Relaxed surfaces of Np3Ge5Si2 (Cmmm)

Miller indices refer to the conventional cell with roughly a = 4.1 Å, b = 23.5 Å, c = 4.1 Å. A slab's termination, or an adsorbate's site, needn't be the most stable one. Unless it was free, the lattice is the bulk crystal's, which may come from another functional.

A (010) slab (10 Ge, 6 Np and 4 Si atoms), relaxed in RPBE with the first 6 atoms held:
20
Lattice="5.8389 0 0 -0.2057 5.8353 0 0 0 24.735" pbc="T T F"
Si 5.724 2.905 10.487
Si 2.702 5.823 10.487
Si 4.309 1.439 12.015
Si 1.287 4.357 12.015
Np 1.379 1.429 12.736
Np 4.196 4.346 12.736
Ge 1.669 1.728 6.839
Ge 4.485 4.646 6.839
Ge 5.392 2.561 8.044
Ge 2.369 5.479 8.044
Np 2.786 2.886 9.61
Np 5.602 5.803 9.61
Ge 2.791 2.891 14.821
Ge 5.71 2.89 14.822
Ge 2.687 5.808 14.822
Ge 5.608 5.809 14.821
Np 1.384 1.434 16.9
Np 4.201 4.352 16.9
Ge 4.304 1.434 17.147
Ge 1.282 4.352 17.147

A (010) slab (10 Ge, 6 Np and 4 Si atoms), relaxed in RPBE with the first 12 atoms held:
20
Lattice="5.8389 0 0 -0.2057 5.8353 0 0 0 24.735" pbc="T T F"
Ge 4.304 1.434 6.338
Ge 1.282 4.352 6.338
Np 1.384 1.434 6.585
Np 4.201 4.352 6.585
Ge 2.791 2.891 8.664
Ge 5.71 2.89 8.663
Ge 2.687 5.808 8.663
Ge 5.608 5.809 8.664
Np 1.379 1.429 10.749
Np 4.196 4.346 10.749
Si 4.309 1.439 11.47
Si 1.287 4.357 11.47
Si 5.722 2.903 12.875
Si 2.699 5.82 12.875
Np 2.785 2.885 13.832
Np 5.602 5.803 13.832
Ge 5.434 2.605 15.325
Ge 2.412 5.523 15.325
Ge 1.661 1.721 16.578
Ge 4.478 4.639 16.578

A (010) slab with H added as an adsorbate (10 Ge, 1 H, 6 Np and 4 Si atoms), relaxed in RPBE with the first 12 atoms held:
21
Lattice="5.8389 0 0 -0.2057 5.8353 0 0 0 24.735" pbc="T T F"
Ge 1.669 1.728 5.589
Ge 4.485 4.646 5.589
Ge 5.392 2.561 6.794
Ge 2.369 5.479 6.794
Np 2.786 2.886 8.36
Np 5.602 5.803 8.36
Si 5.724 2.905 9.237
Si 2.702 5.823 9.237
Si 4.309 1.439 10.765
Si 1.287 4.357 10.765
Np 1.379 1.429 11.486
Np 4.196 4.346 11.486
Ge 5.608 5.809 13.548
Ge 2.791 2.891 13.627
Ge 5.708 2.89 13.587
Ge 2.687 5.807 13.587
Np 1.266 1.311 15.744
Np 4.32 4.475 15.742
Ge 4.179 1.555 15.832
Ge 1.407 4.231 15.832
H 5.609 5.81 16.969

A (010) slab with H added as an adsorbate (10 Ge, 1 H, 6 Np and 4 Si atoms, net moment 0.3 μB), relaxed in RPBE with the first 12 atoms held:
21
Lattice="5.8389 0 0 -0.2057 5.8353 0 0 0 24.735" pbc="T T F"
Ge 4.304 1.434 6.338
Ge 1.282 4.352 6.338
Np 1.384 1.434 6.585
Np 4.201 4.352 6.585
Ge 2.791 2.891 8.664
Ge 5.71 2.89 8.663
Ge 2.687 5.808 8.663
Ge 5.608 5.809 8.664
Np 1.379 1.429 10.749
Np 4.196 4.346 10.749
Si 4.309 1.439 11.47
Si 1.287 4.357 11.47
Si 5.725 2.901 12.895
Si 2.698 5.823 12.895
Np 2.781 2.881 13.833
Np 5.597 5.798 13.801
Ge 5.395 2.563 15.352
Ge 2.372 5.482 15.352
Ge 1.866 1.933 16.402
Ge 4.522 4.684 16.511
H 1.402 1.452 17.82

A (010) slab with CO added as an adsorbate (1 C, 10 Ge, 6 Np, 1 O and 4 Si atoms, net moment 0.2 μB), relaxed in RPBE with the first 12 atoms held:
22
Lattice="5.8389 0 0 -0.2057 5.8353 0 0 0 24.735" pbc="T T F"
Ge 1.669 1.728 5.589
Ge 4.485 4.646 5.589
Ge 5.392 2.561 6.794
Ge 2.369 5.479 6.794
Np 2.786 2.886 8.36
Np 5.602 5.803 8.36
Si 5.724 2.905 9.237
Si 2.702 5.823 9.237
Si 4.309 1.439 10.765
Si 1.287 4.357 10.765
Np 1.379 1.429 11.486
Np 4.196 4.346 11.486
Ge 2.784 2.882 13.617
Ge 5.71 2.89 13.598
Ge 2.687 5.808 13.598
Ge 5.613 5.814 13.57
Np 1.296 1.341 15.821
Ge 4.196 1.497 15.76
Ge 1.349 4.245 15.761
Np 4.295 4.449 15.772
C 5.489 5.68 17.317
O 0.562 0.575 18.021
